Relaxed structures from a DFT study of As on Ga's site at the antiphase boundary on (110) in GaAs (F-43m); after sliding sideways from the ideal structure

They can include metastable forms, forms that only their symmetry keeps from distorting, and reference structures, such as a clean host or a free molecule. Many lattices were held, and may come from another functional. Learned potentials proposed many of the starting structures, and made any amorphous part.

A periodic cell with the fault and a point defect at one site (109 As and 107 Ga atoms), relaxed in r2SCAN:
216
Lattice="0 11.3437 0 -12.0318 0 0 0 0 36.1827" pbc="T T T"
As -0.002 4.416 0.946
Ga -10.029 2.998 0.961
Ga -6.018 2.998 0.963
Ga -2.007 2.998 0.961
As -8.024 4.415 0.951
As -4.013 4.415 0.951
Ga -10.029 8.671 0.962
Ga -6.018 8.67 0.962
Ga -2.007 8.671 0.962
As -8.023 10.087 0.95
As -4.013 10.087 0.95
As -0.002 10.088 0.951
Ga -8.024 0.16 2.947
Ga -4.013 0.16 2.947
Ga -0.003 0.16 2.949
Ga -8.025 5.832 2.947
Ga -4.012 5.832 2.947
Ga -0.003 5.834 2.939
As -10.029 1.577 2.974
As -6.018 1.578 2.977
As -2.008 1.577 2.974
As -6.019 7.248 2.974
As -10.029 7.25 2.975
As -2.008 7.25 2.975
As -0.003 4.427 4.936
As -8.023 10.098 4.949
As -4.015 10.098 4.949
Ga -10.029 3.017 4.972
Ga -6.019 3.019 4.975
Ga -2.008 3.017 4.972
As -8.025 4.428 4.95
As -4.013 4.429 4.951
Ga -10.028 8.688 4.975
Ga -6.019 8.686 4.973
Ga -2.009 8.689 4.975
As -0.003 10.098 4.951
As -10.028 1.492 6.937
As -6.018 1.497 6.942
As -2.008 1.491 6.937
As -10.028 7.168 6.944
As -6.019 7.165 6.941
As -2.009 7.168 6.944
Ga -8.021 0.04 7.044
Ga -4.016 0.04 7.044
Ga -0.002 0.038 7.047
Ga -8.024 5.709 7.049
Ga -4.013 5.71 7.049
Ga -0.003 5.712 7.027
Ga -8.024 4.204 8.937
Ga -4.011 4.204 8.937
Ga -0.002 4.199 8.901
Ga -8.019 9.885 8.936
Ga -4.017 9.884 8.935
Ga -0.002 9.887 8.943
As -10.029 2.748 9.041
As -2.007 2.748 9.04
As -10.026 8.433 9.045
As -6.018 8.423 9.045
As -2.01 8.433 9.045
As -6.018 2.749 9.05
Ga -10.025 1.231 11.012
Ga -6.017 1.227 11.019
Ga -2.01 1.231 11.011
As -8.025 5.489 11.035
As -4.009 5.489 11.034
As -0.001 5.51 10.974
Ga -10.023 6.909 11.008
Ga -6.017 6.891 11.003
Ga -2.011 6.909 11.008
As -8.023 11.158 11.04
As -4.011 11.158 11.039
As -0.001 11.163 11.047
As -10.025 2.672 13.013
As -6.016 2.671 13.02
As -2.008 2.671 13.012
Ga -8.022 4.087 13.036
Ga -4.011 4.087 13.036
Ga -0.001 4.115 12.967
As -10.032 8.331 13.028
As -6.016 8.319 13.004
As -2 8.33 13.027
Ga -8.012 9.738 13.031
Ga -4.02 9.738 13.031
Ga 0 9.757 13.052
Ga -9.976 1.2 15.01
Ga -2.055 1.2 15.01
Ga -6.015 1.254 15.035
As -8.01 5.511 15.04
As -4.021 5.511 15.04
As 0 5.573 14.976
Ga -6.016 6.943 15.045
As -7.985 11.135 15.036
As -4.045 11.135 15.036
As 0.001 11.175 15.047
Ga -9.98 6.96 15.085
Ga -2.052 6.961 15.085
As 0 3.317 15.956
Ga -12.03 9.753 17.042
As -9.942 2.621 17.058
As -2.086 2.622 17.059
As -6.014 2.679 17.053
Ga -7.993 4.16 17.076
Ga -4.036 4.16 17.076
As -10.024 8.343 17.102
As -6.015 8.347 17.068
As -2.005 8.343 17.102
Ga -8.024 9.759 17.068
Ga -4.006 9.759 17.068
As -12.03 5.384 18.851
Ga -10.051 1.258 19.138
Ga -6.014 1.272 19.078
Ga -1.977 1.258 19.138
As -8.044 5.551 19.076
As -3.986 5.551 19.076
Ga -10.142 6.878 19.11
Ga -6.015 6.932 19.084
Ga -1.887 6.877 19.11
As -12.03 11.167 19.057
As -8.025 11.205 19.051
As -4.003 11.205 19.051
Ga -8.023 4.098 21.048
Ga -4.005 4.098 21.048
Ga -12.03 4.214 20.97
As -10.054 2.721 21.099
As -6.014 2.689 21.085
As -1.974 2.721 21.1
As -10.025 8.357 21.085
As -6.015 8.371 21.082
As -2.004 8.357 21.085
Ga -8.029 9.777 21.057
Ga -4 9.777 21.056
Ga 0.001 9.764 21.076
Ga -6.014 1.246 23.082
Ga -10.029 1.259 23.082
Ga -1.999 1.258 23.082
As -12.03 5.51 23.054
As -8.022 5.509 23.05
As -4.006 5.509 23.05
Ga -10.031 6.922 23.084
Ga -6.014 6.916 23.077
Ga -1.997 6.922 23.084
As -12.03 11.187 23.061
As -8.024 11.188 23.053
As -4.004 11.187 23.053
As -6.014 2.77 25.046
As -6.014 8.441 25.042
As -10.025 2.772 25.051
As -2.003 2.772 25.051
Ga -12.03 4.229 25.147
Ga -8.018 4.226 25.148
Ga -4.009 4.226 25.148
As -10.022 8.441 25.05
As -2.005 8.441 25.05
Ga -8.02 9.898 25.149
Ga -4.008 9.897 25.149
Ga -12.029 9.894 25.153
Ga -12.03 0.052 27.042
Ga -8.019 0.053 27.04
Ga -4.009 0.052 27.04
Ga -12.03 5.723 27.04
Ga -8.019 5.725 27.04
Ga -4.009 5.725 27.04
As -10.024 1.507 27.15
As -6.014 1.508 27.148
As -6.014 7.181 27.145
As -2.004 1.507 27.15
As -10.024 7.179 27.151
As -2.003 7.179 27.151
Ga -10.025 3.026 29.114
Ga -6.014 3.026 29.113
Ga -2.004 3.026 29.114
As -12.03 4.436 29.138
As -8.019 4.437 29.137
As -4.009 4.437 29.137
Ga -10.025 8.698 29.115
Ga -6.014 8.698 29.112
Ga -2.004 8.698 29.115
As -12.03 10.108 29.139
As -8.019 10.109 29.137
As -4.009 10.108 29.137
Ga -8.021 0.166 31.138
Ga -4.01 0.166 31.138
Ga 0.001 0.167 31.139
As -10.025 1.583 31.114
As -6.015 1.583 31.113
As -2.005 1.583 31.114
Ga -8.021 5.838 31.138
Ga -4.01 5.838 31.138
Ga 0.001 5.838 31.138
As -10.026 7.255 31.114
As -6.015 7.255 31.112
As -2.005 7.255 31.114
Ga -10.027 3.002 33.124
Ga -6.016 3.001 33.124
Ga -2.006 3.002 33.124
As -8.021 4.418 33.137
As -4.011 4.418 33.137
As 0 4.419 33.136
Ga -10.027 8.674 33.124
Ga -6.016 8.672 33.124
Ga -2.006 8.674 33.124
As -8.021 10.09 33.137
As -4.012 10.09 33.137
As 0 10.091 33.137
Ga -8.022 0.164 35.134
Ga -4.012 0.164 35.134
Ga -0.001 0.164 35.134
As -10.028 1.582 35.135
As -6.017 1.582 35.136
As -2.007 1.582 35.135
Ga -8.023 5.835 35.134
Ga -4.011 5.835 35.134
Ga -0.001 5.837 35.131
As -10.028 7.254 35.136
As -6.017 7.253 35.135
As -2.007 7.254 35.136

A periodic cell with the fault and a point defect at one site (109 As and 107 Ga atoms), relaxed in r2SCAN:
216
Lattice="0 11.3437 0 -12.0318 0 0 0 0 36.1827" pbc="T T T"
As -8.022 4.41 0.948
As -4.011 4.41 0.948
As 0 4.411 0.945
As -8.021 10.081 0.948
As -4.011 10.082 0.948
As 0 10.083 0.948
Ga -10.027 2.994 0.96
Ga -6.016 2.994 0.961
Ga -2.005 2.994 0.96
Ga -10.027 8.666 0.96
Ga -6.016 8.664 0.961
Ga -2.006 8.666 0.96
Ga -8.021 0.157 2.944
Ga -4.011 0.157 2.944
Ga 0 0.158 2.944
Ga -8.022 5.828 2.945
Ga -4.01 5.828 2.945
Ga 0 5.83 2.94
As -10.026 1.574 2.971
As -6.016 1.574 2.972
As -2.006 1.574 2.971
As -10.027 7.246 2.972
As -6.016 7.244 2.972
As -2.006 7.247 2.971
As -8.021 4.425 4.947
As -4.01 4.425 4.947
As 0 4.425 4.938
As -8.02 10.097 4.944
As -4.012 10.097 4.944
As 0 10.099 4.945
Ga -10.027 3.015 4.97
Ga -6.016 3.015 4.971
Ga -2.005 3.015 4.97
Ga -10.027 8.689 4.97
Ga -6.016 8.686 4.971
Ga -2.005 8.689 4.97
As -10.026 1.492 6.935
As -6.016 1.495 6.936
As -2.006 1.492 6.935
As -10.027 7.169 6.935
As -6.016 7.166 6.937
As -2.005 7.169 6.935
Ga -8.021 0.037 7.041
Ga -4.012 0.038 7.041
Ga 0 0.038 7.043
Ga -8.024 5.713 7.042
Ga -4.009 5.713 7.042
Ga 0 5.711 7.03
Ga -8.026 4.212 8.931
Ga -4.007 4.211 8.931
Ga 0 4.207 8.913
Ga -8.02 9.882 8.932
Ga -4.013 9.882 8.932
Ga 0 9.882 8.935
As -10.028 2.753 9.036
As -6.016 2.763 9.034
As -2.005 2.753 9.036
As -10.026 8.427 9.04
As -6.016 8.423 9.04
As -2.006 8.427 9.039
Ga -10.025 1.235 11.006
Ga -6.016 1.246 11
Ga -2.007 1.235 11.006
As -8.024 5.489 11.031
As -4.007 5.489 11.031
As 0 5.492 11.006
Ga -10.027 6.904 11.005
Ga -6.016 6.893 11.001
Ga -2.005 6.904 11.004
As -8.015 11.174 11.024
As -4.017 11.175 11.024
As 0 11.169 11.032
As -10.025 2.672 13.011
As -6.016 2.673 13.012
As -2.006 2.672 13.011
Ga -8.02 4.091 13.037
Ga -4.012 4.091 13.037
Ga 0 4.089 13.004
As -6.015 8.328 13
As -10.015 8.362 12.992
As -2.017 8.362 12.991
Ga -8.003 9.762 13.017
Ga -4.028 9.763 13.017
Ga 0 9.763 13.032
As -0.001 5.599 14.92
Ga -10.01 1.223 15.004
Ga -2.019 1.223 15.003
Ga -6.015 1.254 15.027
As -8.024 5.507 15.038
As -4.007 5.507 15.038
Ga -6.016 6.922 15.026
Ga -10.005 6.957 15.009
Ga -2.027 6.958 15.008
As -8.006 11.16 15.026
As -4.024 11.161 15.027
As 0.001 11.173 15.037
As -9.917 2.575 17.041
As -2.11 2.578 17.041
As -6.015 2.673 17.041
Ga -8.005 4.093 17.043
Ga -4.024 4.094 17.043
As 0 4.092 17.041
As -10.025 8.346 17.042
As -6.015 8.337 17.042
As -2.006 8.346 17.042
Ga -8.017 9.761 17.043
Ga -4.014 9.762 17.043
Ga 0 9.761 17.042
As -8.024 5.508 19.046
As -4.008 5.509 19.046
As 0.001 11.173 19.047
Ga -10.01 1.223 19.079
Ga -2.019 1.224 19.079
Ga -6.015 1.256 19.057
Ga -6.016 6.924 19.059
Ga -10.006 6.957 19.076
Ga -2.027 6.958 19.076
As -8.005 11.162 19.058
As -4.024 11.163 19.057
As -0.001 5.597 19.163
Ga -8.02 4.091 21.047
Ga -4.012 4.091 21.047
As -10.025 2.672 21.072
As -6.016 2.674 21.072
As -2.007 2.672 21.073
Ga 0 4.089 21.081
As -6.016 8.329 21.085
As -10.015 8.363 21.091
As -2.017 8.364 21.092
Ga -8.003 9.763 21.066
Ga -4.028 9.764 21.066
Ga 0 9.763 21.053
Ga -10.025 1.236 23.078
Ga -6.016 1.246 23.085
Ga -2.007 1.236 23.078
As -8.025 5.489 23.053
As -4.007 5.489 23.053
As 0 5.493 23.077
Ga -10.026 6.905 23.079
Ga -6.016 6.893 23.083
Ga -2.006 6.905 23.079
As -8.015 11.175 23.059
As -4.017 11.175 23.06
As 0 11.171 23.052
As -10.028 2.754 25.048
As -2.005 2.754 25.048
As -10.026 8.428 25.044
As -6.016 8.423 25.043
As -2.007 8.428 25.044
As -6.016 2.763 25.05
Ga 0 9.883 25.148
Ga -8.025 4.211 25.153
Ga -4.007 4.212 25.153
Ga 0 4.209 25.169
Ga -8.02 9.883 25.152
Ga -4.013 9.883 25.152
Ga -8.021 0.039 27.043
Ga -4.012 0.039 27.043
Ga 0 0.039 27.04
Ga -8.023 5.714 27.041
Ga -4.009 5.714 27.041
As -10.026 1.493 27.148
As -6.016 1.495 27.148
As -2.006 1.493 27.148
Ga 0 5.713 27.052
As -10.027 7.17 27.149
As -6.016 7.167 27.148
As -2.005 7.17 27.149
Ga -10.027 3.016 29.114
Ga -6.016 3.016 29.114
Ga -2.006 3.016 29.114
As -8.022 4.427 29.136
As -4.011 4.427 29.136
As -0.001 4.426 29.144
Ga -10.027 8.689 29.115
Ga -6.016 8.687 29.114
Ga -2.006 8.69 29.114
As -8.021 10.098 29.139
As -4.012 10.098 29.139
As 0 10.099 29.138
Ga -8.021 0.158 31.14
Ga -4.011 0.158 31.139
Ga 0 0.159 31.139
As -10.026 1.575 31.112
As -6.017 1.575 31.112
As -2.006 1.575 31.112
Ga -8.022 5.829 31.139
Ga -4.01 5.829 31.139
Ga 0 5.83 31.143
As -10.027 7.247 31.112
As -6.016 7.245 31.112
As -2.006 7.247 31.112
Ga -10.027 2.994 33.124
Ga -6.016 2.993 33.125
Ga -2.006 2.995 33.124
As -8.021 4.41 33.135
As -4.011 4.411 33.135
As 0 4.41 33.137
Ga -10.027 8.667 33.123
Ga -6.016 8.664 33.124
Ga -2.006 8.667 33.123
As -8.021 10.082 33.136
As -4.012 10.082 33.135
As 0 10.083 33.135
Ga -8.021 0.157 35.133
Ga -4.011 0.157 35.133
Ga 0 0.158 35.132
As -10.026 1.575 35.133
As -6.016 1.575 35.134
As -2.006 1.575 35.133
Ga -8.022 5.829 35.133
Ga -4.01 5.829 35.133
Ga 0 5.831 35.132
As -10.027 7.248 35.133
As -6.016 7.246 35.133
As -2.006 7.248 35.132
